Relaxed structures from a DFT study of Al substituting for Si at the (114)[1-10] symmetric tilt grain boundary in C11b WSi2

They can include metastable forms and reference structures, such as a clean host or a free molecule. Learned potentials proposed many of the starting structures, and made any amorphous part.

A periodic cell (AlSi95W48), relaxed in r2SCAN with the first 24 atoms held:
144
Lattice="6.8128 -5.9878 0 6.8128 5.9878 0 0 0 24.0096" pbc="T T T"
Si 7.663 -3.423 0.211
Si 5.392 2.565 0.211
Si 9.934 2.565 0.211
W 2.41 -1.005 0.593
W 6.952 -1.005 0.593
W 11.494 -1.005 0.593
Si 2.732 1.498 1.086
Si 7.274 1.498 1.086
Si 11.815 1.498 1.086
Si 4.811 -1.777 1.706
Si 9.353 -1.777 1.706
Si 7.082 4.211 1.706
Si 1.899 0.114 22.129
Si 6.441 0.114 22.129
Si 10.982 0.114 22.129
Si 6.487 -2.533 22.416
Si 4.215 3.455 22.416
Si 8.757 3.455 22.416
W 6.388 -5.093 22.952
W 4.117 0.895 22.952
W 8.659 0.895 22.952
Si 4.546 -1.522 23.356
Si 9.088 -1.522 23.356
Si 6.817 4.466 23.356
W 7.194 -5.235 2.11
W 4.924 0.752 2.11
W 9.466 0.752 2.111
Si 7.096 -2.678 2.595
Si 4.826 3.31 2.595
Si 9.367 3.31 2.594
Si 2.604 -0.092 3.073
Si 7.147 -0.092 3.074
Si 11.688 -0.092 3.075
W 4.854 -3.516 3.568
W 9.396 -3.516 3.567
W 7.126 2.472 3.568
Si 4.863 -0.929 4.099
Si 9.405 -0.928 4.101
Si 7.134 5.059 4.1
Si 7.124 -4.364 4.548
Si 4.853 1.623 4.546
Si 9.395 1.623 4.548
W 2.589 -1.796 5.055
W 7.131 -1.795 5.056
W 4.861 4.194 5.055
Si 2.58 0.77 5.558
Si 7.122 0.77 5.562
Si 11.665 0.77 5.563
Si 4.851 -2.643 6.039
Si 9.393 -2.641 6.038
Si 7.123 3.345 6.04
W 0.309 -0.068 6.527
W 4.849 -0.069 6.523
W 9.392 -0.068 6.53
Si 7.115 -3.476 7.059
Si 4.846 2.51 7.055
Si 9.388 2.505 7.057
Si 2.571 -0.91 7.529
Si 7.112 -0.906 7.537
Si 11.657 -0.905 7.535
W 2.566 1.644 8.014
W 7.112 1.642 8.022
W 11.655 1.643 8.028
Si 4.829 -1.748 8.517
Si 9.373 -1.746 8.52
Si 7.105 4.242 8.521
Si 7.112 -5.199 8.976
Si 4.843 0.793 8.965
Si 9.387 0.786 8.98
W 7.085 -2.626 9.482
W 4.813 3.37 9.475
W 9.354 3.355 9.481
Si 2.561 -0.1 10.061
Si 7.092 -0.111 10.112
Si 11.657 -0.105 10.108
Si 4.848 -3.439 10.41
Si 9.38 -3.445 10.391
Si 7.108 2.553 10.402
W 4.819 -0.837 10.923
W 9.42 -0.865 10.964
W 7.162 5.131 10.956
Si 4.579 1.591 11.339
Si 6.861 -4.388 11.377
Si 9.091 1.571 11.356
Si 3.72 -2.579 12.255
Si 8.38 -2.632 12.324
Si 6.025 3.414 12.282
W 2.267 0.944 12.537
W 6.737 1.013 12.561
W 11.276 0.978 12.573
Al 6.34 -1.604 12.969
Si 1.821 -1.528 13.076
Si 10.933 -1.519 13.071
Si 6.589 -4.219 13.727
Si 4.353 1.753 13.713
Si 8.857 1.755 13.725
W 4.16 -0.762 14.136
W 8.766 -0.768 14.137
W 6.458 5.226 14.136
Si 4.306 -3.314 14.602
Si 8.846 -3.34 14.632
Si 6.57 2.655 14.614
Si 6.503 0.045 15.041
Si 1.963 0.075 15.075
Si 11.039 0.078 15.083
W 6.529 -2.503 15.609
W 4.257 3.495 15.584
W 8.792 3.5 15.582
Si 6.502 -5.072 16.119
Si 4.238 0.913 16.114
Si 8.771 0.915 16.111
Si 4.243 -1.636 16.567
Si 8.789 -1.633 16.566
Si 6.516 4.352 16.564
W 8.773 -4.204 17.071
W 6.5 1.782 17.064
W 11.037 1.788 17.069
Si 1.959 -0.774 17.572
Si 6.5 -0.774 17.567
Si 11.043 -0.774 17.573
Si 6.498 -3.343 18.049
Si 8.768 2.641 18.049
Si 4.228 2.641 18.05
W 4.223 0.069 18.543
W 8.765 0.068 18.542
W 13.306 0.067 18.543
Si 4.218 -2.504 19.068
Si 8.76 -2.504 19.069
Si 6.489 3.482 19.066
Si 6.492 0.909 19.549
Si 11.033 0.912 19.548
Si 1.949 0.91 19.551
W 1.939 -1.639 20.036
W 6.482 -1.64 20.037
W 11.025 -1.639 20.035
Si 6.494 -4.231 20.525
Si 4.224 1.757 20.524
Si 8.765 1.757 20.524
Si 4.19 -0.774 20.985
Si 8.732 -0.773 20.984
Si 6.461 5.214 20.985
W 4.242 -3.352 21.504
W 8.784 -3.352 21.504
W 6.513 2.636 21.503

A periodic cell (AlSi95W48), relaxed in r2SCAN with the first 24 atoms held:
144
Lattice="6.8128 -5.9878 0 6.8128 5.9878 0 0 0 24.0096" pbc="T T T"
Si 7.663 -3.423 0.211
Si 5.392 2.565 0.211
Si 9.934 2.565 0.211
W 2.41 -1.005 0.593
W 6.952 -1.005 0.593
W 11.494 -1.005 0.593
Si 2.732 1.498 1.086
Si 7.274 1.498 1.086
Si 11.815 1.498 1.086
Si 4.811 -1.777 1.706
Si 9.353 -1.777 1.706
Si 7.082 4.211 1.706
Si 1.899 0.114 22.129
Si 6.441 0.114 22.129
Si 10.982 0.114 22.129
Si 6.487 -2.533 22.416
Si 4.215 3.455 22.416
Si 8.757 3.455 22.416
W 6.388 -5.093 22.952
W 4.117 0.895 22.952
W 8.659 0.895 22.952
Si 4.546 -1.522 23.356
Si 9.088 -1.522 23.356
Si 6.817 4.466 23.356
W 7.207 -5.238 2.11
W 4.935 0.749 2.111
W 9.477 0.749 2.111
Si 7.107 -2.681 2.597
Si 4.836 3.305 2.594
Si 9.378 3.305 2.595
Si 2.62 -0.099 3.075
Si 7.161 -0.099 3.076
Si 11.703 -0.098 3.075
W 4.872 -3.523 3.567
W 9.413 -3.523 3.566
W 7.142 2.463 3.563
Si 4.885 -0.939 4.103
Si 9.428 -0.938 4.101
Si 7.156 5.05 4.099
Si 7.147 -4.374 4.548
Si 4.876 1.612 4.549
Si 9.417 1.613 4.549
W 2.616 -1.807 5.056
W 7.157 -1.805 5.061
W 4.886 4.182 5.054
Si 2.61 0.755 5.56
Si 7.151 0.755 5.562
Si 11.694 0.757 5.564
Si 4.882 -2.656 6.048
Si 9.425 -2.656 6.042
Si 7.153 3.33 6.037
W 0.343 -0.083 6.525
W 4.879 -0.087 6.532
W 9.428 -0.085 6.526
Si 7.155 -3.499 7.056
Si 4.88 2.488 7.052
Si 9.429 2.486 7.059
Si 2.611 -0.933 7.536
Si 11.692 -0.925 7.536
Si 7.151 -0.914 7.559
W 2.615 1.623 8.018
W 7.154 1.643 8.003
W 11.698 1.625 8.029
Si 4.881 -1.766 8.543
Si 9.4 -1.766 8.526
Si 7.141 4.219 8.508
Si 7.17 -5.224 8.971
Si 4.914 0.763 8.979
Si 9.437 0.753 8.978
W 7.117 -2.689 9.5
W 4.847 3.343 9.479
W 9.387 3.33 9.499
Si 2.622 -0.123 10.079
Si 11.749 -0.113 10.123
Al 7.176 -0.119 10.16
Si 4.863 -3.463 10.42
Si 9.417 -3.479 10.402
Si 7.127 2.526 10.4
W 7.242 5.078 10.936
W 4.874 -0.902 10.993
W 9.585 -0.941 10.965
Si 9.018 1.444 11.348
Si 4.572 1.541 11.328
Si 6.809 -4.491 11.359
Si 3.613 -2.607 12.19
Si 8.228 -2.577 12.192
Si 5.991 3.434 12.233
W 2.189 0.967 12.561
W 11.186 0.99 12.612
W 6.616 1.033 12.664
Si 1.798 -1.51 13.106
Si 6.36 -1.483 13.066
Si 10.913 -1.513 13.113
Si 6.524 -4.199 13.702
Si 4.289 1.782 13.706
Si 8.792 1.775 13.715
W 4.154 -0.751 14.122
W 8.701 -0.758 14.118
W 6.415 5.245 14.12
Si 4.24 -3.305 14.601
Si 8.792 -3.313 14.589
Si 6.514 2.684 14.624
Si 1.93 0.099 15.078
Si 6.468 0.089 15.095
Si 11.002 0.099 15.089
W 6.487 -2.472 15.571
W 4.21 3.518 15.582
W 8.754 3.523 15.586
Si 6.469 -5.051 16.107
Si 4.201 0.936 16.108
Si 8.74 0.937 16.109
Si 4.209 -1.62 16.559
Si 8.751 -1.617 16.552
Si 6.476 4.374 16.559
W 8.738 -4.184 17.061
W 6.469 1.801 17.078
W 11.009 1.803 17.07
Si 1.93 -0.759 17.571
Si 6.473 -0.762 17.572
Si 11.013 -0.761 17.573
Si 6.472 -3.333 18.046
Si 4.199 2.653 18.051
Si 8.742 2.655 18.052
W 4.199 0.079 18.539
W 8.741 0.078 18.538
W 13.282 0.081 18.539
Si 4.198 -2.493 19.067
Si 8.74 -2.493 19.065
Si 6.469 3.495 19.068
Si 1.93 0.92 19.546
Si 11.014 0.92 19.548
Si 6.473 0.919 19.551
W 1.925 -1.631 20.036
W 6.467 -1.632 20.034
W 11.008 -1.631 20.035
Si 6.482 -4.224 20.523
Si 4.211 1.763 20.524
Si 8.753 1.763 20.524
Si 4.18 -0.769 20.984
Si 8.722 -0.769 20.983
Si 6.45 5.22 20.983
W 4.234 -3.348 21.503
W 8.775 -3.347 21.503
W 6.504 2.64 21.504

A periodic cell (AlSi95W48), relaxed in r2SCAN with the first 24 atoms held:
144
Lattice="6.8128 -5.9878 0 6.8128 5.9878 0 0 0 24.0096" pbc="T T T"
Si 7.663 -3.423 0.211
Si 5.392 2.565 0.211
Si 9.934 2.565 0.211
W 2.41 -1.005 0.593
W 6.952 -1.005 0.593
W 11.494 -1.005 0.593
Si 2.732 1.498 1.086
Si 7.274 1.498 1.086
Si 11.815 1.498 1.086
Si 4.811 -1.777 1.706
Si 9.353 -1.777 1.706
Si 7.082 4.211 1.706
Si 1.899 0.114 22.129
Si 6.441 0.114 22.129
Si 10.982 0.114 22.129
Si 6.487 -2.533 22.416
Si 4.215 3.455 22.416
Si 8.757 3.455 22.416
W 6.388 -5.093 22.952
W 4.117 0.895 22.952
W 8.659 0.895 22.952
Si 4.546 -1.522 23.356
Si 9.088 -1.522 23.356
Si 6.817 4.466 23.356
W 7.207 -5.238 2.11
W 9.477 0.75 2.11
W 4.936 0.75 2.111
Si 7.106 -2.681 2.595
Si 4.836 3.307 2.595
Si 9.377 3.306 2.594
Si 2.62 -0.097 3.073
Si 7.161 -0.097 3.074
Si 11.703 -0.097 3.074
W 4.871 -3.522 3.565
W 9.414 -3.522 3.565
W 7.142 2.466 3.566
Si 4.885 -0.936 4.1
Si 9.427 -0.935 4.1
Si 7.156 5.053 4.099
Si 7.146 -4.372 4.546
Si 4.876 1.616 4.547
Si 9.417 1.615 4.547
W 2.614 -1.804 5.055
W 7.157 -1.804 5.054
W 4.887 4.185 5.057
Si 2.61 0.759 5.557
Si 7.151 0.759 5.562
Si 11.694 0.761 5.562
Si 4.882 -2.655 6.041
Si 9.424 -2.653 6.038
Si 7.153 3.332 6.039
W 0.343 -0.081 6.525
W 4.881 -0.079 6.528
W 9.424 -0.08 6.525
Si 7.153 -3.493 7.053
Si 4.884 2.495 7.055
Si 9.426 2.487 7.053
Si 2.608 -0.926 7.531
Si 7.151 -0.92 7.54
Si 11.694 -0.915 7.543
W 2.616 1.629 8.015
W 7.154 1.63 8.026
W 11.697 1.629 8.016
Si 4.868 -1.759 8.517
Si 9.414 -1.763 8.514
Si 7.141 4.22 8.507
Si 7.17 -5.22 8.975
Si 4.894 0.777 8.975
Si 9.452 0.759 8.976
W 7.12 -2.621 9.467
W 9.398 3.334 9.486
W 4.846 3.352 9.487
Si 2.627 -0.109 10.085
Si 7.167 -0.123 10.126
Si 11.745 -0.107 10.172
Si 9.385 -3.472 10.397
Si 4.86 -3.437 10.393
Si 7.132 2.531 10.407
W 7.272 5.034 10.931
W 4.922 -0.867 10.967
W 9.508 -0.907 10.95
Si 9.054 1.504 11.336
Si 4.56 1.566 11.339
Al 6.777 -4.481 11.363
Si 3.671 -2.575 12.213
Si 8.248 -2.601 12.225
Si 5.99 3.426 12.239
W 2.223 0.948 12.568
W 6.662 1.007 12.613
W 11.125 1.005 12.654
Si 1.809 -1.522 13.108
Si 6.358 -1.512 13.081
Si 10.906 -1.508 13.094
Si 6.486 -4.204 13.734
Si 4.305 1.779 13.707
Si 8.811 1.763 13.715
W 4.152 -0.753 14.122
W 8.696 -0.768 14.118
W 6.424 5.239 14.119
Si 4.231 -3.307 14.62
Si 8.797 -3.33 14.599
Si 6.525 2.678 14.613
Si 1.927 0.094 15.078
Si 6.471 0.089 15.084
Si 11.008 0.092 15.095
W 6.487 -2.473 15.581
W 4.214 3.512 15.58
W 8.753 3.518 15.589
Si 6.471 -5.055 16.112
Si 4.201 0.93 16.111
Si 8.742 0.931 16.111
Si 4.21 -1.622 16.564
Si 8.753 -1.624 16.556
Si 6.479 4.37 16.555
W 8.74 -4.189 17.067
W 6.47 1.799 17.071
W 11.01 1.797 17.081
Si 1.931 -0.763 17.573
Si 6.474 -0.764 17.573
Si 11.014 -0.765 17.575
Si 6.472 -3.338 18.053
Si 4.202 2.65 18.05
Si 8.742 2.651 18.054
W 4.2 0.077 18.541
W 8.742 0.075 18.539
W 13.283 0.076 18.54
Si 4.198 -2.495 19.07
Si 8.741 -2.496 19.067
Si 6.47 3.492 19.067
Si 1.931 0.918 19.549
Si 6.474 0.917 19.55
Si 11.015 0.917 19.552
W 1.925 -1.632 20.037
W 6.468 -1.633 20.036
W 11.009 -1.634 20.035
Si 6.483 -4.226 20.525
Si 4.211 1.762 20.524
Si 8.753 1.762 20.525
Si 4.18 -0.77 20.985
Si 8.722 -0.77 20.985
Si 6.451 5.218 20.984
W 4.234 -3.349 21.505
W 8.776 -3.349 21.504
W 6.505 2.639 21.504

A periodic cell (AlSi95W48), relaxed in r2SCAN with the first 24 atoms held:
144
Lattice="6.8128 -5.9878 0 6.8128 5.9878 0 0 0 24.0096" pbc="T T T"
Si 7.663 -3.423 0.211
Si 5.392 2.565 0.211
Si 9.934 2.565 0.211
W 2.41 -1.005 0.593
W 6.952 -1.005 0.593
W 11.494 -1.005 0.593
Si 2.732 1.498 1.086
Si 7.274 1.498 1.086
Si 11.815 1.498 1.086
Si 4.811 -1.777 1.706
Si 9.353 -1.777 1.706
Si 7.082 4.211 1.706
Si 1.899 0.114 22.129
Si 6.441 0.114 22.129
Si 10.982 0.114 22.129
Si 6.487 -2.533 22.416
Si 4.215 3.455 22.416
Si 8.757 3.455 22.416
W 6.388 -5.093 22.952
W 4.117 0.895 22.952
W 8.659 0.895 22.952
Si 4.546 -1.522 23.356
Si 9.088 -1.522 23.356
Si 6.817 4.466 23.356
W 7.206 -5.237 2.111
W 4.934 0.75 2.11
W 9.477 0.75 2.107
Si 7.105 -2.681 2.596
Si 4.835 3.308 2.597
Si 9.377 3.307 2.596
Si 2.618 -0.096 3.077
Si 7.159 -0.096 3.076
Si 11.701 -0.096 3.077
W 4.869 -3.521 3.564
W 9.411 -3.521 3.567
W 7.14 2.467 3.564
Si 4.882 -0.935 4.102
Si 9.424 -0.935 4.099
Si 7.153 5.053 4.102
Si 9.415 1.618 4.546
Si 7.144 -4.37 4.553
Si 4.873 1.618 4.553
W 2.612 -1.801 5.057
W 7.151 -1.805 5.053
W 4.886 4.184 5.056
Si 2.606 0.761 5.564
Si 7.146 0.763 5.56
Si 11.692 0.763 5.565
Si 4.881 -2.655 6.044
Si 9.42 -2.646 6.047
Si 7.147 3.335 6.042
W 0.332 -0.08 6.531
W 4.884 -0.081 6.529
W 9.42 -0.057 6.508
Si 7.165 -3.488 7.076
Si 4.864 2.502 7.074
Si 9.421 2.494 7.056
Si 2.605 -0.921 7.54
Si 7.149 -0.921 7.535
Si 11.68 -0.917 7.546
W 2.61 1.588 8.028
W 7.145 1.632 8.02
W 11.693 1.633 8.03
Si 4.864 -1.764 8.519
Al 9.405 -1.759 8.507
Si 7.138 4.223 8.517
Si 7.161 -5.227 8.984
Si 4.894 0.764 8.98
Si 9.429 0.768 8.977
W 7.082 -2.661 9.529
W 4.877 3.333 9.531
W 9.386 3.346 9.489
Si 2.629 -0.114 10.119
Si 7.17 -0.132 10.082
Si 11.683 -0.137 10.121
Si 4.851 -3.462 10.415
Si 9.415 -3.433 10.395
Si 7.134 2.517 10.4
W 4.95 -0.894 10.951
W 9.456 -0.861 11.021
W 7.226 5.084 10.955
Si 9.107 1.573 11.349
Si 6.79 -4.486 11.353
Si 4.545 1.517 11.361
Si 8.198 -2.598 12.203
Si 5.966 3.394 12.217
Si 3.726 -2.566 12.252
W 2.142 0.991 12.595
W 6.752 0.969 12.559
W 11.225 1.003 12.612
Si 1.815 -1.513 13.084
Si 6.346 -1.513 13.092
Si 10.902 -1.511 13.093
Si 6.554 -4.221 13.716
Si 4.27 1.774 13.712
Si 8.846 1.77 13.713
W 4.148 -0.757 14.128
W 8.696 -0.76 14.125
W 6.425 5.222 14.122
Si 4.261 -3.317 14.614
Si 8.797 -3.313 14.6
Si 6.534 2.664 14.595
Si 1.924 0.088 15.081
Si 6.472 0.089 15.075
Si 11.012 0.086 15.087
W 6.491 -2.475 15.582
W 4.223 3.51 15.576
W 8.761 3.511 15.577
Si 6.474 -5.061 16.11
Si 4.202 0.927 16.109
Si 8.745 0.926 16.111
Si 4.212 -1.623 16.56
Si 8.757 -1.627 16.562
Si 6.486 4.362 16.556
W 8.743 -4.192 17.068
W 6.471 1.797 17.063
W 11.014 1.796 17.071
Si 1.934 -0.766 17.571
Si 6.476 -0.765 17.57
Si 11.019 -0.767 17.572
Si 4.204 2.648 18.049
Si 8.746 2.649 18.049
Si 6.475 -3.339 18.05
W 4.202 0.075 18.539
W 8.745 0.075 18.539
W 13.287 0.074 18.538
Si 4.201 -2.498 19.067
Si 8.743 -2.498 19.067
Si 6.472 3.49 19.065
Si 1.933 0.916 19.548
Si 6.475 0.916 19.547
Si 11.018 0.915 19.55
W 1.927 -1.635 20.034
W 6.469 -1.635 20.034
W 11.011 -1.635 20.034
Si 6.484 -4.227 20.524
Si 4.213 1.761 20.524
Si 8.755 1.761 20.523
Si 4.181 -0.771 20.984
Si 8.723 -0.771 20.984
Si 6.452 5.217 20.984
W 4.235 -3.35 21.503
W 8.777 -3.349 21.503
W 6.506 2.639 21.502

A slab (AlSi95W48), relaxed in r2SCAN with the first 24 atoms held:
144
Lattice="6.8128 -5.9878 0 6.8128 5.9878 0 0 0 37.21" pbc="T T F"
Si 1.984 0.124 16.901
Si 6.526 0.124 16.901
Si 11.068 0.124 16.901
Si 6.538 -2.527 17.208
Si 4.267 3.461 17.208
Si 8.809 3.461 17.208
W 6.48 -5.102 17.763
W 4.209 0.886 17.763
W 8.751 0.886 17.763
Si 4.564 -1.54 18.155
Si 9.106 -1.54 18.155
Si 6.835 4.448 18.155
Si 7.688 -3.392 19.041
Si 5.416 2.596 19.041
Si 9.958 2.596 19.041
W 2.389 -0.975 19.374
W 6.931 -0.975 19.374
W 11.473 -0.975 19.374
Si 2.749 1.519 19.88
Si 7.291 1.519 19.88
Si 11.833 1.519 19.88
Si 4.812 -1.76 20.519
Si 9.355 -1.76 20.519
Si 7.083 4.228 20.519
Si 6.554 -5.511 6.497
Si 4.283 0.476 6.497
Si 8.825 0.476 6.497
W 2.011 0.801 7.522
W 6.553 0.801 7.522
W 11.095 0.801 7.522
Si 1.989 -1.67 7.927
Si 6.531 -1.67 7.927
Si 11.073 -1.67 7.927
Si 6.547 -4.018 8.268
Si 4.276 1.97 8.268
Si 8.818 1.97 8.268
W 4.269 -0.77 8.923
W 8.811 -0.77 8.923
W 6.54 5.218 8.923
Si 4.272 -3.314 9.294
Si 8.814 -3.314 9.294
Si 6.543 2.674 9.294
Si 1.999 0.069 9.887
Si 6.541 0.069 9.887
Si 11.083 0.069 9.887
W 6.542 -2.485 10.414
W 4.271 3.503 10.414
W 8.813 3.503 10.414
Si 6.541 -5.044 10.833
Si 4.27 0.944 10.833
Si 8.812 0.944 10.833
Si 4.27 -1.641 11.351
Si 8.812 -1.641 11.351
Si 6.541 4.347 11.351
W 8.813 -4.191 11.864
W 6.542 1.796 11.864
W 11.084 1.796 11.864
Si 2 -0.769 12.36
Si 6.541 -0.769 12.36
Si 11.083 -0.769 12.36
Si 6.542 -3.347 12.845
Si 4.271 2.641 12.845
Si 8.813 2.641 12.845
W 4.27 0.079 13.333
W 8.812 0.079 13.333
W 13.354 0.079 13.333
Si 4.269 -2.494 13.857
Si 8.811 -2.494 13.858
Si 6.54 3.494 13.858
Si 2.001 0.923 14.329
Si 6.542 0.923 14.329
Si 11.084 0.923 14.329
W 1.998 -1.629 14.841
W 6.54 -1.629 14.841
W 11.082 -1.629 14.841
Si 6.549 -4.224 15.323
Si 4.278 1.764 15.323
Si 8.82 1.764 15.323
Si 4.258 -0.766 15.773
Si 8.8 -0.766 15.773
Si 6.529 5.222 15.773
W 4.295 -3.345 16.298
W 8.837 -3.345 16.299
W 6.566 2.643 16.298
W 7.209 -5.22 20.922
W 4.939 0.768 20.922
W 9.481 0.768 20.923
Si 7.104 -2.661 21.407
Si 4.833 3.327 21.407
Si 9.374 3.326 21.404
Si 2.624 -0.076 21.878
Si 7.166 -0.078 21.881
Si 11.707 -0.077 21.881
W 4.871 -3.504 22.367
W 9.413 -3.503 22.37
W 7.141 2.484 22.367
Si 4.89 -0.913 22.922
Si 9.43 -0.915 22.923
Si 7.157 5.074 22.922
Si 7.146 -4.354 23.365
Si 4.877 1.633 23.365
Si 9.418 1.63 23.363
W 2.62 -1.789 23.85
W 7.164 -1.787 23.86
W 4.888 4.201 23.86
Si 2.611 0.771 24.373
Si 7.154 0.771 24.376
Si 11.695 0.771 24.377
Si 4.888 -2.643 24.845
Si 7.156 3.345 24.845
Si 9.428 -2.638 24.856
W 0.343 -0.064 25.349
W 4.887 -0.064 25.349
W 9.427 -0.07 25.359
Si 7.157 -3.501 25.869
Si 4.886 2.486 25.869
Si 9.428 2.482 25.857
Si 2.615 -0.936 26.332
Si 7.16 -0.914 26.383
Si 11.695 -0.914 26.384
W 2.616 1.627 26.805
W 7.162 1.644 26.799
W 11.696 1.643 26.799
Si 4.902 -1.785 27.321
Si 7.143 4.203 27.321
Si 9.429 -1.809 27.362
Si 7.154 -5.139 27.948
Si 4.891 0.848 27.948
Si 9.428 0.803 27.915
W 7.122 -2.61 28.285
W 4.922 3.376 28.286
W 9.43 3.376 28.257
Si 2.616 -0.095 28.735
Si 7.16 0.141 28.979
Si 11.699 0.143 28.98
Si 4.818 -3.509 29.301
Si 7.231 2.477 29.301
Al 9.426 -3.587 29.356
W 4.898 -1.043 29.699
W 9.431 -1.02 29.71
W 7.149 4.942 29.699
Si 7.172 -1.402 30.712
Si 11.689 -1.402 30.713
Si 2.618 -1.238 30.755

A slab (AlSi95W48), relaxed in r2SCAN with the first 24 atoms held:
144
Lattice="6.8128 -5.9878 0 6.8128 5.9878 0 0 0 37.21" pbc="T T F"
Si 1.984 0.124 16.901
Si 6.526 0.124 16.901
Si 11.068 0.124 16.901
Si 6.538 -2.527 17.208
Si 4.267 3.461 17.208
Si 8.809 3.461 17.208
W 6.48 -5.102 17.763
W 4.209 0.886 17.763
W 8.751 0.886 17.763
Si 4.564 -1.54 18.155
Si 9.106 -1.54 18.155
Si 6.835 4.448 18.155
Si 7.688 -3.392 19.041
Si 5.416 2.596 19.041
Si 9.958 2.596 19.041
W 2.389 -0.975 19.374
W 6.931 -0.975 19.374
W 11.473 -0.975 19.374
Si 2.749 1.519 19.88
Si 7.291 1.519 19.88
Si 11.833 1.519 19.88
Si 4.812 -1.76 20.519
Si 9.355 -1.76 20.519
Si 7.083 4.228 20.519
Si 6.554 -5.511 6.497
Si 4.283 0.477 6.497
Si 8.825 0.477 6.497
W 2.011 0.802 7.521
W 6.553 0.802 7.521
W 11.095 0.802 7.521
Si 1.989 -1.67 7.926
Si 6.531 -1.67 7.926
Si 11.073 -1.67 7.926
Si 6.547 -4.018 8.268
Si 4.276 1.97 8.268
Si 8.818 1.97 8.268
W 4.269 -0.77 8.922
W 8.811 -0.77 8.922
W 6.54 5.218 8.922
Si 4.272 -3.313 9.293
Si 8.814 -3.313 9.293
Si 6.543 2.674 9.293
Si 1.999 0.069 9.887
Si 6.541 0.069 9.887
Si 11.083 0.069 9.887
W 6.542 -2.485 10.414
W 4.271 3.503 10.414
W 8.813 3.503 10.414
Si 6.541 -5.044 10.832
Si 4.27 0.944 10.832
Si 8.812 0.944 10.832
Si 4.27 -1.64 11.351
Si 8.812 -1.64 11.351
Si 6.542 4.347 11.351
W 8.813 -4.191 11.864
W 6.542 1.797 11.864
W 11.084 1.797 11.864
Si 2 -0.769 12.36
Si 6.541 -0.769 12.36
Si 11.083 -0.769 12.36
Si 6.542 -3.347 12.845
Si 4.271 2.641 12.845
Si 8.813 2.641 12.845
W 4.27 0.079 13.333
W 8.812 0.079 13.333
W 13.354 0.079 13.333
Si 4.269 -2.494 13.857
Si 8.811 -2.494 13.857
Si 6.54 3.494 13.857
Si 2.001 0.923 14.329
Si 6.543 0.923 14.329
Si 11.084 0.923 14.329
W 1.998 -1.629 14.84
W 6.54 -1.629 14.84
W 11.082 -1.629 14.84
Si 6.549 -4.224 15.323
Si 4.278 1.764 15.323
Si 8.82 1.764 15.323
Si 4.258 -0.766 15.773
Si 8.8 -0.766 15.773
Si 6.529 5.222 15.773
W 4.295 -3.345 16.297
W 8.837 -3.345 16.298
W 6.566 2.643 16.297
W 7.211 -5.221 20.919
W 4.94 0.767 20.921
W 9.482 0.767 20.921
Si 7.104 -2.663 21.407
Si 4.833 3.328 21.409
Si 9.375 3.328 21.409
Si 2.623 -0.078 21.882
Si 7.165 -0.079 21.88
Si 11.708 -0.078 21.882
W 4.871 -3.505 22.364
W 9.412 -3.505 22.364
W 7.142 2.481 22.363
Si 4.887 -0.917 22.921
Si 9.431 -0.917 22.921
Si 7.159 5.074 22.927
Si 7.147 -4.355 23.369
Si 4.875 1.633 23.364
Si 9.419 1.633 23.364
W 2.62 -1.79 23.859
W 7.161 -1.792 23.857
W 4.889 4.198 23.859
Si 2.61 0.769 24.374
Si 7.153 0.771 24.368
Si 11.697 0.769 24.374
Si 4.888 -2.643 24.849
Si 9.426 -2.643 24.849
Si 7.157 3.346 24.851
W 0.343 -0.079 25.332
W 4.884 -0.068 25.347
W 9.428 -0.068 25.347
Si 7.157 -3.524 25.892
Si 4.88 2.486 25.861
Si 9.434 2.486 25.861
Si 2.593 -0.908 26.401
Si 7.156 -0.916 26.355
Si 11.719 -0.908 26.401
W 7.158 1.647 26.791
W 2.639 1.651 26.793
W 11.676 1.651 26.792
Si 4.871 -1.792 27.313
Si 9.444 -1.792 27.313
Si 7.158 4.185 27.354
Si 4.872 0.807 27.922
Si 9.442 0.806 27.922
Al 7.157 -5.187 28.008
W 7.158 -2.541 28.283
W 4.873 3.342 28.305
W 9.441 3.341 28.305
Si 7.157 0.029 28.861
Si 2.614 0.103 29.014
Si 11.7 0.103 29.012
Si 4.985 -3.539 29.27
Si 9.33 -3.539 29.27
Si 7.154 2.39 29.258
W 4.881 -1.073 29.692
W 9.437 -1.073 29.692
W 7.159 4.79 29.772
Si 2.638 -1.458 30.738
Si 11.681 -1.457 30.738
Si 7.16 -1.307 30.756
